Relaxed crystal structures

CaRh2Sn2 (P4/nmm), relaxed in r2SCAN:
{"group": "P4/nmm", "origin": 2, "cell": {"a": 4.451, "c": 10.752}, "sites": [["Ca", "2c", 0.25, 0.25, 0.2426], ["Rh", "2a", 0.75, 0.25, 0], ["Rh", "2c", 0.25, 0.25, 0.6324], ["Sn", "2b", 0.75, 0.25, 0.5], ["Sn", "2c", 0.25, 0.25, 0.8729]]}

CaRhAs2 (Cmcm), relaxed in r2SCAN:
{"group": "Cmcm", "cell": {"a": 4.199, "b": 16.488, "c": 4.625}, "sites": [["Ca", "4c", 0, 0.1051, 0.25], ["Rh", "4c", 0, 0.3173, 0.25], ["As", "4c", 0, 0.4633, 0.25], ["As", "4c", 0, 0.7394, 0.25]]}

Ca2Rh2As (C2/c), relaxed in r2SCAN:
{"group": "C2/c", "cell": {"a": 9.701, "b": 5.642, "c": 7.59, "beta": 101.94}, "sites": [["Ca", "8f", 0.351, 0.1335, 0.3515], ["Rh", "8f", 0.1263, 0.1351, 0.0029], ["As", "4e", 0, 0.1069, 0.25]]}
